Relaxed structures: amorphous SiO2/HfO2 with an oxide layer of 75% Y and 25% Ca

Each slab has the added oxide between SiO2 below and HfO2 above. Learned potentials melted, quenched and relaxed it. DFT then relaxed only its middle, for up to 12 steps.

A slab (Ca2Hf24O107Si24Y6), relaxed in r2SCAN:
163
Lattice="10.5 0 0 0 10.5 0 0 0 29" pbc="T T F"
O 7.79 6.24 5.243
O 10.41 6.859 5.233
O 4.939 6.402 5.295
O 6.233 4.165 5.468
O 9.533 4.225 5.573
O 2.525 7.428 5.618
O 0.733 9.463 5.604
O 2.498 0.951 5.783
Si 6.339 5.727 5.798
Si 9.263 5.832 5.826
O 10.414 1.648 5.89
O 7.831 2.153 5.865
O 5.089 1.95 6.027
Si 0.988 7.881 5.954
Si 1.001 0.464 6.231
Si 6.422 2.822 6.336
Si 9.294 2.764 6.299
Si 3.802 6.824 6.41
Si 3.625 1.691 6.695
O 2.949 3.075 7.181
O 3.467 5.588 7.443
O 6.349 5.993 7.405
O 9.305 6.053 7.45
O 4.55 7.909 7.375
O 0.857 7.606 7.556
O 0.977 0.293 7.837
O 1.061 4.887 7.793
O 3.947 0.714 7.928
O 9.174 3.035 7.923
O 6.599 3.22 7.923
O 7.126 8.416 7.88
Si 2.572 4.368 8.056
Si 5.906 7.375 8.11
Si 0.24 6.236 8.186
O 9.079 9.995 8.568
O 6.504 0.295 8.673
Si 7.905 3.385 8.9
Si 7.565 9.588 8.899
Si 0.077 10.274 9.083
Si 4.958 0.707 9.24
O 2.731 3.972 9.602
O 7.655 4.808 9.735
O 5.615 7.366 9.67
O 0.46 6.278 9.791
O 0.756 9.014 9.856
O 5.118 2.032 10.069
O 8.272 2.342 10.097
O 4.25 10.04 10.201
O 10.432 0.804 10.343
O 3.187 6.577 10.279
O 0.325 3.292 10.519
O 7.65 9.066 10.451
Si 9.707 2.154 10.815
Si 1.703 6.313 10.833
Si 1.907 3.482 10.902
Si 4.654 6.983 10.888
Si 7.162 5.384 11.202
O 5.554 5.734 11.472
Si 0.811 8.875 11.48
O 8.073 6.7 11.61
O 1.756 4.944 11.73
Si 3.775 9.731 11.729
O 2.604 2.451 11.842
Si 8.2 8.382 11.823
O 4.338 8.169 11.947
O 1.246 7.361 11.958
O 9.786 8.939 12.043
O 2.085 9.772 11.962
Ca 5.219 2.365 12.193
O 7.275 4.042 12.154
O 9.355 2.254 12.405
O 4.285 0.268 12.821
O 7.482 8.896 13.133
Si 8.198 3.149 13.196
Y 0.435 5.008 13.621
Y 2.678 1.568 13.93
O 7.25 2.079 13.917
O 8.926 4.286 14.063
O 4.386 2.684 14.309
O 1.123 3.242 14.459
Y 8.203 10.356 14.626
O 10.421 6.407 15.045
O 2.554 8.354 15.111
Ca 4.755 8.096 15.658
Y 5.818 2.338 15.806
O 9.622 9.106 15.801
O 6.524 0.15 15.919
O 9.573 1.123 15.874
Hf 0.859 8.016 15.914
O 2.112 1.222 15.978
Y 8.516 5.521 16.018
O 6.498 6.504 16.009
Hf 0.462 2.522 16.247
O 6.907 3.911 16.803
O 9.435 3.709 16.938
O 1.524 3.857 17.524
O 1.217 6.787 17.464
O 4.204 6.791 17.493
O 4.314 4.252 17.637
O 0.991 9.334 17.578
O 4.618 9.386 17.579
Hf 9.639 10.345 17.636
Hf 5.957 5.599 17.702
Y 2.796 0.248 17.825
O 5.106 1.578 17.899
O 7.962 9.047 17.875
Hf 6.428 10.466 18.002
Hf 2.674 5.526 18.068
O 0.413 1.437 18.155
O 8.031 5.777 18.18
O 7.99 1.353 18.274
Hf 8.198 3.441 18.559
Hf 4.463 2.988 19.217
Hf 4.418 8.121 19.239
O 2.838 1.769 19.329
Hf 1.122 2.924 19.293
O 6.11 6.938 19.304
Hf 8.124 7.611 19.333
Hf 0.986 8.049 19.284
O 6.305 3.985 19.487
O 2.727 6.877 19.576
O 9.918 6.9 19.562
O 9.863 9.515 19.616
O 9.825 3.859 19.667
O 2.775 4.264 19.731
O 2.767 9.42 19.669
O 6.071 9.554 19.745
O 1.029 3.017 21.351
O 4.527 3.015 21.351
O 8.028 3.016 21.353
O 1.026 8.266 21.353
O 4.528 8.266 21.355
O 8.028 8.266 21.355
O 1.029 0.291 21.547
O 4.531 0.29 21.547
O 1.031 5.541 21.545
O 4.528 5.541 21.548
O 8.028 0.29 21.552
O 8.029 5.539 21.551
Hf 2.779 4.427 21.836
Hf 6.277 4.428 21.836
Hf 9.78 4.427 21.836
Hf 2.779 9.678 21.836
Hf 6.278 9.677 21.841
Hf 9.779 9.677 21.839
Hf 1.03 1.763 22.934
Hf 4.529 1.762 22.935
Hf 8.028 1.762 22.936
Hf 1.03 7.011 22.935
Hf 4.528 7.012 22.937
Hf 8.03 7.012 22.937
O 2.778 3.055 23.308
O 6.275 3.054 23.307
O 9.779 3.053 23.306
O 2.775 8.305 23.306
O 6.278 8.304 23.312
O 9.779 8.302 23.309
O 2.78 0.615 23.361
O 6.278 0.615 23.366
O 9.779 0.614 23.362
O 2.779 5.864 23.364
O 6.277 5.865 23.361
O 9.782 5.862 23.36

A slab (Ca2Hf24O107Si24Y6), relaxed in r2SCAN:
163
Lattice="10.5 0 0 0 10.5 0 0 0 29" pbc="T T F"
O 7.074 5.351 5.248
O 8.519 3.264 5.319
O 4.987 6.878 5.408
O 9.658 9.838 5.439
O 0.181 1.954 5.587
O 0.359 4.674 5.599
O 10.15 7.222 5.61
O 5.812 2.971 5.686
O 3.707 4.437 5.722
O 2.232 6.563 5.678
O 7.643 7.976 5.688
Si 7.146 3.866 5.916
Si 6.57 6.749 5.898
Si 9.993 3.36 6.01
Si 3.713 6.039 6.07
Si 9.18 8.419 6.115
Si 0.029 0.477 6.239
Si 0.732 6.16 6.179
O 3.584 1.677 6.331
Si 4.358 3.107 6.42
O 1.559 10.446 6.447
Si 2.772 0.63 7.289
O 7.267 3.893 7.541
O 6.54 6.491 7.486
O 9.819 3.483 7.621
O 9.779 0.637 7.683
O 3.912 6.239 7.674
O 9.44 8.628 7.734
O 0.684 6.24 7.809
O 3.672 9.899 7.891
O 4.418 3.445 7.99
O 2.139 1.494 8.517
Si 8.556 4.02 8.496
Si 5.299 6.483 8.498
O 8.817 5.601 8.819
Si 9.726 9.904 8.759
Si 10.32 6.113 9.212
O 5.235 8.011 9.203
Si 4.443 9.502 9.287
Si 4.307 3.953 9.503
O 5.281 5.303 9.619
O 0.564 10.21 9.631
O 5.394 0.289 9.663
O 8.461 9.926 9.715
O 8.369 3.075 9.791
Si 1.385 1.106 9.876
O 2.774 4.261 9.857
O 10.113 7.42 10.167
O 0.67 2.504 10.347
O 0.435 5.06 10.273
O 4.736 2.759 10.473
O 3.509 9.268 10.581
Si 1.47 3.918 10.755
Si 5.357 1.342 10.931
O 2.355 0.87 11.103
Si 8.275 2.395 11.25
Si 8.504 9.992 11.342
O 6.783 1.827 11.492
O 9.121 1.028 11.597
Si 10.342 7.722 11.773
O 7.084 9.45 11.774
O 1.443 7.672 11.966
Y 5.729 7.743 11.989
O 9.777 9.214 11.989
Si 3.225 10.223 12.028
O 4.612 0.627 12.176
O 3.903 6.3 12.201
O 1.796 3.781 12.324
O 7.04 5.824 12.367
O 8.631 3.377 12.452
Si 2.835 7.392 12.758
O 9.456 6.852 12.851
O 3.793 8.739 12.868
Ca 0.697 1.738 12.966
O 2.2 0.018 13.287
Si 7.955 6.628 13.475
O 5.242 3.609 13.722
Hf 7.119 3.992 13.659
Y 3.3 4.644 13.869
O 6.935 7.814 13.893
O 2.434 6.792 14.163
O 7.864 5.593 14.763
O 1.105 1.744 15.214
O 7.658 2.923 15.264
Y 2.567 0.079 15.41
O 1.48 4.71 15.408
Y 6.347 1.01 15.797
O 4.312 5.586 15.808
Ca 6.18 7.056 15.918
O 4.656 9.937 16.034
O 1.57 8.855 16.127
O 7.705 9.96 16.129
O 3.394 2.743 16.341
Y 2.178 6.681 16.254
Hf 1.294 3.16 16.542
Hf 8.063 3.878 17.119
O 9.8 2.908 17.22
O 6.163 2.815 17.299
Hf 4.489 4.115 17.27
O 9.186 5.513 17.482
O 6.328 5.386 17.612
O 2.754 0.176 17.827
O 9.702 0.33 17.824
O 6.168 0.402 17.936
O 2.714 4.969 17.863
Hf 4.516 9.578 18.01
Hf 7.967 9.718 18.049
Y 0.814 9.362 18.081
O 6.324 8.258 18.224
O 1.087 7.207 18.283
O 3.623 7.793 18.278
O 9.241 8.287 18.634
O 1.275 2.629 18.661
O 8.026 2.923 19.034
Hf 9.855 1.805 19.091
O 4.377 2.806 19.141
Hf 9.778 6.411 19.085
Hf 6.256 1.878 19.285
Hf 2.617 6.288 19.328
Hf 6.231 6.524 19.256
Hf 2.776 1.534 19.357
O 4.463 0.203 19.801
O 0.97 0.369 19.838
O 7.924 0.43 19.774
O 4.532 5.613 19.799
O 7.939 5.764 19.843
O 0.88 5.381 19.899
O 6.212 1.548 21.443
O 2.707 1.551 21.443
O 9.71 1.551 21.446
O 2.707 6.802 21.445
O 6.212 6.798 21.44
O 9.713 6.799 21.44
O 2.71 4.272 21.64
O 6.21 4.271 21.633
O 9.711 4.271 21.642
O 2.709 9.524 21.642
O 6.211 9.52 21.636
O 9.709 9.522 21.637
Hf 0.958 0.138 21.929
Hf 4.461 0.136 21.925
Hf 7.96 0.137 21.927
Hf 0.961 5.387 21.929
Hf 4.46 5.386 21.924
Hf 7.961 5.385 21.923
Hf 2.71 2.799 23.029
Hf 6.21 2.8 23.026
Hf 9.71 2.8 23.033
Hf 2.709 8.05 23.03
Hf 6.211 8.048 23.026
Hf 9.709 8.049 23.026
O 0.96 1.505 23.404
O 4.46 1.503 23.398
O 7.96 1.505 23.402
O 0.958 6.755 23.403
O 4.462 6.752 23.399
O 7.961 6.754 23.396
O 0.961 3.948 23.456
O 4.461 3.945 23.451
O 7.956 3.948 23.453
O 0.957 9.197 23.454
O 4.461 9.194 23.453
O 7.959 9.196 23.453

A slab (Ca2Hf24O107Si24Y6), relaxed in r2SCAN:
163
Lattice="10.5 0 0 0 10.5 0 0 0 29" pbc="T T F"
O 1.726 0.815 5.229
O 8.563 4.352 5.282
O 9.904 9.843 5.35
O 4.494 1.259 5.428
O 8.873 7.211 5.362
O 7.326 1.817 5.553
O 9.898 2.016 5.587
O 2.766 3.223 5.61
O 5.592 3.574 5.834
Si 0.227 0.651 5.891
Si 2.967 1.622 5.921
Si 8.208 5.837 5.938
O 6.58 5.995 5.891
Si 8.563 2.838 5.968
Si 5.797 2.002 6.096
O 1.761 5.754 6.115
Si 9.53 8.482 6.178
Si 2.728 4.519 6.564
Si 5.654 4.928 6.699
O 0.451 7.987 6.731
O 4.114 5.325 6.825
Si 1.43 6.865 7.266
O 8.553 8.902 7.391
O 0.432 0.506 7.507
O 2.876 1.287 7.515
O 8.64 5.703 7.509
O 8.455 3.114 7.582
O 5.712 1.647 7.666
O 2.737 7.598 7.896
O 2.188 3.916 7.979
O 6.353 4.644 8.146
Si 7.969 4.474 8.356
Si 1.719 0.686 8.49
O 0.811 6.047 8.518
O 4.147 9.765 8.538
Si 5.358 0.45 8.798
O 6.681 10.021 8.809
Si 8.082 9.222 8.888
Si 3.779 8.235 8.977
O 5.148 7.396 9.147
Si 1.601 4.813 9.217
O 7.745 7.787 9.553
O 9.164 9.948 9.82
O 8.504 4.334 9.86
O 1.754 0.393 9.971
O 4.948 1.168 10.145
O 0.639 3.874 10.066
O 9.451 1.933 10.232
O 2.76 5.407 10.165
Si 6.383 7.255 10.225
O 2.998 8.061 10.45
Si 9.683 3.464 10.612
O 6.582 5.776 10.736
Si 8.955 0.567 11.014
Si 2.945 6.59 11.256
O 7.451 0.727 11.525
O 6.057 8.187 11.576
O 4.331 6.342 12.048
Ca 1.617 9.99 12.017
O 10.008 0.345 12.221
Y 5.484 1.369 12.178
O 9.439 3.818 12.152
Y 7.26 4.592 12.317
O 1.879 6.626 12.438
O 5.102 3.596 12.816
Si 5.448 7.267 12.781
O 3.357 0.799 13.016
O 7.489 2.667 13.512
O 6.555 6.322 13.53
Ca 9.685 2.073 13.643
O 4.653 8.111 13.917
O 1.683 8.78 13.924
Si 4.495 3.92 14.292
Hf 2.524 7.02 14.342
Si 2.743 1.406 14.383
O 1.12 1.178 14.5
O 5.828 0.945 14.578
O 3.215 2.954 14.605
O 4.071 5.422 14.778
Si 6.778 2.229 14.884
O 0.853 6.313 15.2
O 5.825 3.56 15.3
O 8.611 5.672 15.57
Y 5.038 9.596 15.55
O 3.188 0.56 15.728
Y 1.124 9.678 15.686
Y 6.398 6.172 15.785
O 8.003 1.783 15.872
Si 9.962 6.464 16.017
O 3.068 8.216 16.05
O 6.762 8.248 16.208
O 9.725 8.1 16.289
O 10.15 5.838 17.553
O 4.729 6.394 17.644
Hf 8.199 8.533 17.719
O 4.472 9.887 17.735
O 4.482 3.161 17.803
O 1.943 3.279 17.825
O 1.811 9.798 17.835
O 7.029 10.243 17.765
Y 3.184 1.34 17.893
Hf 8.191 1.437 17.859
O 7.14 3.263 17.899
O 2.128 6.486 17.985
O 7.476 6.458 17.953
O 9.595 10.43 18.038
Hf 3.249 8.197 18.088
O 9.646 2.814 18.247
Hf 3.355 4.802 18.213
Hf 8.562 4.694 18.347
O 9.893 8.113 19.137
Hf 0.618 6.507 19.339
Hf 5.763 3.052 19.39
Hf 0.737 3.176 19.383
Hf 5.921 6.562 19.368
Hf 0.54 9.835 19.36
Hf 5.75 10.042 19.369
O 4.668 1.277 19.574
O 4.67 8.207 19.599
O 1.535 1.267 19.709
O 4.694 4.852 19.716
O 7.199 8.39 19.685
O 7.258 1.361 19.783
O 9.944 4.846 19.801
O 1.898 8.273 19.847
O 2.017 4.793 19.869
O 7.219 4.819 19.899
O 0.779 3.052 21.497
O 6.029 3.052 21.504
O 0.777 6.553 21.499
O 6.026 6.554 21.504
O 0.776 10.051 21.499
O 6.025 10.053 21.505
O 3.307 3.053 21.697
O 8.556 3.053 21.701
O 3.305 6.552 21.698
O 8.554 6.556 21.702
O 3.304 10.053 21.698
O 8.553 10.054 21.701
Hf 2.193 1.303 21.982
Hf 7.442 1.304 21.989
Hf 2.194 4.801 21.982
Hf 7.444 4.803 21.988
Hf 2.192 8.302 21.982
Hf 7.441 8.304 21.991
Hf 4.779 3.051 23.088
Hf 10.031 3.052 23.085
Hf 4.777 6.551 23.088
Hf 10.03 6.553 23.085
Hf 4.776 10.052 23.089
Hf 10.029 10.052 23.085
O 0.825 1.304 23.453
O 3.632 1.303 23.511
O 6.073 1.302 23.461
O 8.884 1.304 23.514
O 0.825 4.801 23.453
O 3.633 4.803 23.512
O 6.074 4.802 23.458
O 8.886 4.805 23.513
O 0.825 8.303 23.456
O 3.632 8.303 23.51
O 6.072 8.303 23.463
O 8.885 8.305 23.514

A slab (Ca2Hf24O107Si24Y6), relaxed in r2SCAN:
163
Lattice="10.5 0 0 0 10.5 0 0 0 29" pbc="T T F"
O 9.453 1.031 5.268
O 2.692 1.472 5.281
O 0.976 9.902 5.26
O 3.265 4.152 5.503
O 4.354 6.725 5.527
O 9.105 8.671 5.467
O 3.424 9.337 5.453
O 8.498 3.562 5.65
Si 9.963 10.041 5.78
O 0.69 3.065 5.899
O 5.934 4.643 5.938
Si 2.359 10.477 5.875
Si 2.338 2.895 6.031
O 8.193 6.123 5.994
Si 9.647 2.476 6.063
Si 4.397 5.188 6.141
Si 4.208 8.184 6.274
Si 7.524 4.675 6.378
Si 8.807 7.499 6.6
O 5.645 8.907 6.552
O 9.979 10.101 7.402
O 2.252 0.192 7.508
O 10.143 7.243 7.463
O 9.347 2.107 7.626
O 2.799 2.696 7.587
O 3.351 7.867 7.627
O 3.961 5.355 7.71
O 7.769 8.031 7.707
Si 6.704 9.219 7.737
O 7.481 0.161 7.754
O 7.533 4.379 7.965
Si 9.003 0.622 8.183
Si 2.952 1.328 8.452
Si 3.072 6.487 8.462
O 1.5 6.109 8.595
O 4.458 0.77 8.716
Si 10.492 6.624 8.918
O 9.584 5.293 9.161
O 5.926 9.226 9.203
Si 8.11 4.74 9.452
O 9.295 0.527 9.773
Si 5.273 0.061 9.905
O 2.203 1.562 9.855
O 5.294 3.766 9.863
O 3.885 6.342 9.912
O 10.47 7.604 10.139
O 6.351 1.196 10.318
O 7.862 3.34 10.274
O 2.756 4.08 10.336
Si 4.183 4.779 10.475
O 7.376 5.822 10.453
Si 6.392 2.769 10.642
Si 1.758 2.886 10.641
O 0.223 3.36 10.575
O 4.26 10.12 11.075
Si 9.651 0.231 11.363
Y 4.294 7.978 11.591
O 0.698 10.253 11.658
O 4.516 5.118 12.02
Si 7.385 6.355 12.02
O 8.787 9.537 11.973
Si 10.474 2.907 12.146
O 6.265 7.514 12.14
O 9.485 1.667 12.186
O 1.643 2.446 12.239
O 5.916 2.883 12.184
Y 10.486 8.061 12.185
O 2.209 7.474 12.397
O 8.729 6.88 12.674
Y 2.537 0.288 12.913
Si 5.525 4.233 12.996
O 10.207 4.174 13.075
O 6.887 5.135 13.06
O 3.889 8.976 13.499
Ca 7.383 8.837 13.756
Si 2.609 8.018 13.905
O 7.941 0.346 14.316
O 1.462 9.127 14.302
O 4.966 3.935 14.434
Si 10.41 4.579 14.659
O 2.756 1.201 14.783
O 10.454 6.179 14.893
O 2.962 6.811 14.869
O 1.179 3.764 15.281
O 9.225 3.886 15.537
Ca 6.966 4.88 15.584
O 5.827 7.093 15.833
Y 3.42 3.167 15.858
O 8.715 8.517 15.958
Hf 8.361 0.158 16.088
O 10.223 1.11 16.232
Y 1.728 10.415 16.295
O 6.538 9.814 16.51
Hf 4.017 6.721 16.567
Hf 10.007 7.07 16.678
Hf 0.062 2.951 16.894
O 2.74 5.098 17.029
O 5.303 4.889 17.072
O 8.246 5.925 17.101
O 3.116 8.618 17.055
O 7.352 1.612 17.27
O 0.477 8.745 17.272
O 4.41 1.911 17.374
O 1.848 2.063 17.352
Y 7.011 7.879 17.494
Hf 5.613 0.347 17.934
O 0.22 5.478 17.961
O 9.368 3.375 18.479
O 5.333 8.803 18.521
O 9.31 0.16 18.762
O 3.98 6.588 18.77
O 9.269 7.435 18.801
Hf 2.132 5.356 18.894
Hf 3.03 2.037 19.023
Hf 5.426 5.021 18.988
Hf 8.742 5.389 18.995
Hf 8.189 1.798 19.063
Hf 3.419 8.737 19.072
O 3.946 0.227 19.19
Hf 10.41 9.085 19.171
O 3.954 3.771 19.335
O 6.871 6.501 19.361
O 7.011 3.731 19.491
O 1.533 10.286 19.482
O 6.728 0.454 19.568
O 1.496 3.54 19.561
O 1.603 7.319 19.551
O 2.923 1.854 21.172
O 8.174 1.853 21.174
O 2.923 5.347 21.17
O 8.172 5.35 21.175
O 2.921 8.853 21.168
O 8.171 8.851 21.173
O 5.645 1.849 21.362
O 0.395 1.856 21.369
O 5.644 5.346 21.367
O 0.393 5.352 21.366
O 5.643 8.847 21.364
O 0.393 8.853 21.368
Hf 1.509 0.104 21.654
Hf 6.76 0.099 21.655
Hf 1.512 3.604 21.656
Hf 6.763 3.598 21.655
Hf 1.508 7.101 21.652
Hf 6.758 7.097 21.656
Hf 4.177 1.847 22.756
Hf 9.426 1.853 22.759
Hf 4.174 5.345 22.756
Hf 9.425 5.35 22.759
Hf 4.172 8.847 22.753
Hf 9.422 8.851 22.758
O 2.879 0.099 23.127
O 8.129 0.101 23.13
O 2.882 3.602 23.132
O 8.131 3.601 23.132
O 2.878 7.102 23.123
O 8.127 7.104 23.13
O 0.07 0.103 23.18
O 5.321 0.098 23.177
O 0.074 3.604 23.185
O 5.324 3.594 23.181
O 0.07 7.1 23.181
O 5.319 7.096 23.18

A slab (Ca2Hf24O107Si24Y6), relaxed in r2SCAN:
163
Lattice="10.5 0 0 0 10.5 0 0 0 29" pbc="T T F"
O 9.097 1.572 5.225
O 8.231 4.339 5.314
O 7.171 6.848 5.315
O 8.261 9.441 5.371
O 0.413 10.182 5.614
Si 9.341 0.075 5.876
Si 8.939 3.014 6.017
O 5.529 4.785 5.986
Si 7.1 5.345 5.996
Si 7.196 8.347 6.003
O 5.653 8.899 6.021
O 3.192 10.084 5.966
O 5.599 0.946 6.199
O 2.897 3.779 6.438
O 10.487 3.394 6.528
Si 4.717 10.113 6.586
Si 1.708 10.411 6.598
O 1.726 1.472 7.037
O 7.702 2.66 7.041
Si 4.393 4.19 7.044
Si 1.526 3.075 7.102
Si 6.295 1.896 7.338
O 9.164 0.213 7.494
O 7.702 8.119 7.532
O 7.541 5.536 7.555
O 5.116 2.912 7.74
O 1.435 9.415 7.854
O 4.487 10.1 8.195
O 4.138 5.215 8.277
O 6.744 0.899 8.529
Si 7.386 6.855 8.499
O 1.603 3.578 8.635
Si 8.28 0.438 8.814
O 5.848 6.997 8.998
Si 1.238 9.53 9.504
Si 4.944 5.781 9.559
O 8.516 6.808 9.651
O 7.987 9.631 9.697
O 9.019 1.505 9.764
Si 4.364 10.067 9.768
O 4.426 1.146 10.047
O 0.086 8.489 10.034
O 0.836 0.469 10.164
Si 1.63 3.623 10.241
O 5.899 4.635 10.164
O 2.828 9.405 10.152
O 5.475 9.254 10.638
O 1.649 5.148 10.734
O 3.928 6.389 10.654
Si 9.254 7.722 10.768
Si 10.205 1.462 10.855
O 2.904 2.925 10.938
O 0.298 2.986 10.884
Si 7.077 9.602 11.09
Si 4.13 1.981 11.389
Si 6.368 4.19 11.671
Si 2.771 5.851 11.656
O 8.043 8.4 11.693
O 7.874 3.708 11.787
O 9.945 6.778 11.917
O 7.014 0.407 11.955
O 5.364 2.87 11.996
O 2.022 7.172 12.254
O 9.886 1.236 12.412
O 3.94 0.847 12.515
Y 2.93 9.305 12.61
O 6.015 5.367 12.695
O 3.286 5.038 12.918
O 0.589 9.001 12.895
Si 0.531 7.39 12.965
Y 9.241 3.4 13.35
Y 5.981 1.181 13.71
O 4.27 7.952 13.691
Hf 4.716 5.725 14.194
Y 0.1 0.12 14.309
O 0.369 6.731 14.422
O 6.297 9.653 14.372
O 2.355 10.32 14.351
O 7.52 2.571 14.548
Si 5.295 8.53 14.838
O 8.402 4.949 14.895
O 10.489 2.344 14.987
O 6.004 7.106 15.238
O 5.702 4.334 15.322
O 4.549 1.482 15.533
Si 7.282 3.927 15.468
Ca 8.357 7.335 15.467
O 9.417 9.369 15.618
O 3.346 5.944 15.703
Hf 3.109 0.281 16.109
O 4.462 9.102 16.163
Y 1.37 6.178 16.329
O 1.038 0.218 16.458
Hf 0.362 2.268 16.883
O 7.489 3.597 17.059
O 2.339 2.055 17.296
Ca 4.906 6.523 17.306
O 0.476 4.318 17.369
O 1.484 8.109 17.412
Hf 10.239 9.413 17.422
Y 5.213 2.353 17.465
O 9.399 7.529 17.539
O 6.726 0.734 17.719
O 6.761 7.938 17.692
O 9.595 1.004 17.794
O 3.995 0.391 18.119
O 5.347 4.427 18.122
Hf 5.563 9.526 18.139
O 3.126 5.908 18.681
O 4.173 8.278 18.836
Hf 7.34 4.296 19.019
Hf 8.123 7.706 19.113
Hf 8.077 0.982 19.183
O 8.807 5.702 19.215
Hf 2.321 7.836 19.224
O 9.035 9.524 19.158
Hf 2.51 1.254 19.267
O 9.011 3.049 19.258
Hf 10.47 4.485 19.299
O 3.873 2.718 19.469
O 1.574 9.8 19.616
O 6.558 2.562 19.743
O 1.128 2.715 19.74
Hf 4.179 4.642 19.699
O 6.206 5.961 19.816
O 0.958 6.228 19.822
O 6.588 9.701 19.813
O 2.544 0.918 21.392
O 7.796 0.925 21.399
O 2.546 4.421 21.394
O 7.796 4.415 21.399
O 2.546 7.919 21.398
O 7.795 7.92 21.398
O 0.017 0.919 21.588
O 5.268 0.921 21.588
O 0.018 4.421 21.59
O 5.268 4.419 21.592
O 0.017 7.92 21.591
O 5.269 7.919 21.593
Hf 1.133 2.67 21.874
Hf 6.386 2.67 21.884
Hf 1.134 6.171 21.88
Hf 6.383 6.169 21.882
Hf 1.133 9.67 21.878
Hf 6.383 9.671 21.88
Hf 3.796 0.918 22.978
Hf 9.049 0.919 22.983
Hf 3.796 4.417 22.98
Hf 9.049 4.418 22.983
Hf 3.797 7.918 22.981
Hf 9.048 7.919 22.982
O 2.502 2.67 23.348
O 4.944 2.667 23.406
O 7.753 2.673 23.362
O 10.197 2.668 23.403
O 2.502 6.17 23.355
O 4.944 6.168 23.406
O 7.753 6.171 23.355
O 10.195 6.169 23.406
O 2.502 9.674 23.353
O 4.943 9.669 23.404
O 7.753 9.673 23.353
O 10.195 9.67 23.406

A slab (Ca2Hf24O107Si24Y6), relaxed in r2SCAN:
163
Lattice="10.5 0 0 0 10.5 0 0 0 29" pbc="T T F"
O 8.393 4.509 5.143
O 8.244 7.063 5.133
O 7.973 9.884 5.218
O 0.347 5.81 5.354
O 7.394 2.097 5.485
O 5.726 4.216 5.618
O 3.001 4.612 5.647
Si 9.213 5.822 5.67
O 9.852 1.128 5.821
Si 7.237 3.66 5.922
Si 8.248 0.815 5.994
Si 8.273 8.459 5.975
O 0.649 3.451 6.065
Si 1.443 4.853 6.158
O 4.195 2.248 6.254
Si 4.308 3.884 6.341
O 9.821 8.393 6.411
Si 0.405 1.994 6.702
O 1.873 1.411 6.952
O 1.326 9.439 7.221
Si 3.43 1.327 7.342
O 9.158 5.789 7.296
O 7.431 8.527 7.39
O 3.8 10.243 7.447
O 7.784 0.582 7.548
O 7.485 3.846 7.535
O 1.698 5.361 7.688
Si 0.031 8.687 7.814
O 4.382 4.26 7.945
O 3.086 7.684 8.009
O 10.147 2.132 8.097
Si 2.68 9.255 8.069
Si 8.338 4.94 8.393
Si 7.905 9.722 8.428
Si 1.965 6.646 8.627
O 0.535 7.417 8.684
O 3.798 1.893 8.814
O 9.495 9.501 8.758
Si 5.441 4.652 9.231
O 6.956 5.415 9.15
Si 10.148 2.875 9.517
O 9.402 4.339 9.451
O 2.61 9.649 9.664
O 7.143 9.815 9.799
O 1.136 3.207 10.035
O 5.543 3.217 10.085
O 4.702 5.784 10.097
O 2.156 6.291 10.143
Si 4.383 2.07 10.282
O 9.413 1.942 10.616
O 4.684 0.502 10.754
Si 3.692 9.676 10.881
O 4.69 8.397 10.963
Ca 0.415 6.312 11.313
O 3.311 2.622 11.375
Si 4.867 6.775 11.369
Si 1.806 3.189 11.518
O 6.449 6.718 11.785
Y 7.058 10.082 11.857
Si 9.78 1.839 12.206
O 1.659 4.563 12.291
O 2.839 9.767 12.25
O 0.933 1.998 12.354
O 3.978 6.382 12.612
O 9.136 0.467 12.749
O 8.735 5.755 12.782
O 8.113 8.348 12.837
O 9.213 3.185 12.908
O 6.04 1.033 13.02
Si 7.476 6.84 13.014
O 1.068 7.832 13.082
Si 2.16 8.999 13.519
Si 9.265 4.54 13.783
Y 2.435 6.004 13.969
Y 9.731 9.213 14.179
O 0.184 5.126 14.321
O 6.854 6.494 14.449
O 1.297 10.101 14.356
O 3.219 8.35 14.542
Si 5.673 1.045 14.567
Ca 1.86 1.785 14.622
O 4.113 1.364 15.057
O 8.364 4.273 15.11
O 5.886 10.037 15.172
O 6.512 2.214 15.377
O 2.658 3.864 15.45
O 10.488 2.677 15.573
O 8.694 8.028 15.6
O 9.183 0.353 15.978
O 1.821 6.279 16.094
Hf 8.506 2.364 16.223
Hf 0.791 4.45 16.189
Hf 7.887 6.195 16.171
Y 3.758 9.74 16.203
Y 4.621 3.32 16.414
Y 7.344 9.509 16.77
O 6.42 4.764 16.943
O 9.716 5.638 17.02
O 1.904 0.678 17.154
O 0.63 8.615 17.272
Hf 10.472 10.373 17.567
O 7.338 1.265 17.683
O 7.258 7.455 17.675
O 3.367 8.059 17.712
O 5.336 9.804 17.805
O 9.368 3.015 17.912
Hf 1.633 7.055 17.882
O 4.257 1.815 18.1
O 1.338 4.793 18.233
O 4.136 4.632 18.262
O 8.876 9.494 18.479
Hf 6.116 5.031 18.897
Hf 5.975 1.142 19.024
Hf 2.511 1.204 19.02
Hf 9.789 4.62 18.979
O 8.074 5.52 19.047
Hf 8.723 7.62 19.172
Hf 4.542 8.612 19.314
O 0.596 0.383 19.436
O 10.474 6.611 19.445
O 6.045 3.143 19.653
Hf 2.849 4.75 19.717
O 5.441 6.742 19.715
O 3.226 10.078 19.711
O 2.433 6.735 19.933
O 1.915 2.953 20.028
O 6.058 9.937 20.136
O 7.706 7.479 20.819
O 9.995 8.497 20.964
O 9.601 4.358 21.054
O 4.357 4.85 21.298
O 6.987 1.469 21.407
O 9.694 1.573 21.436
O 6.885 4.915 21.417
O 4.424 8.32 21.422
Hf 0.282 10.38 21.372
O 4.374 1.471 21.458
O 1.603 4.943 21.641
Hf 0.933 6.939 21.623
Hf 5.864 3.197 21.794
Hf 5.97 6.73 21.824
Hf 0.532 3.141 21.901
O 1.674 1.284 21.965
Hf 5.771 10.409 22.136
O 1.696 8.888 22.171
Hf 8.545 8.152 22.495
O 6.57 8.678 22.625
Hf 8.456 4.843 22.819
O 9.849 6.576 22.831
Hf 3.15 4.946 22.943
O 9.284 10.051 22.934
Hf 8.324 1.53 22.972
Hf 3.25 1.666 23.104
Hf 3.39 8.293 23.08
O 4.497 3.267 23.334
O 7.218 3.282 23.302
O 7.419 6.517 23.321
O 4.575 6.558 23.343
O 2.121 6.701 23.385
O 9.693 3.2 23.453
O 2.019 3.276 23.506
O 3.951 10.247 23.529
O 6.708 0.587 23.711
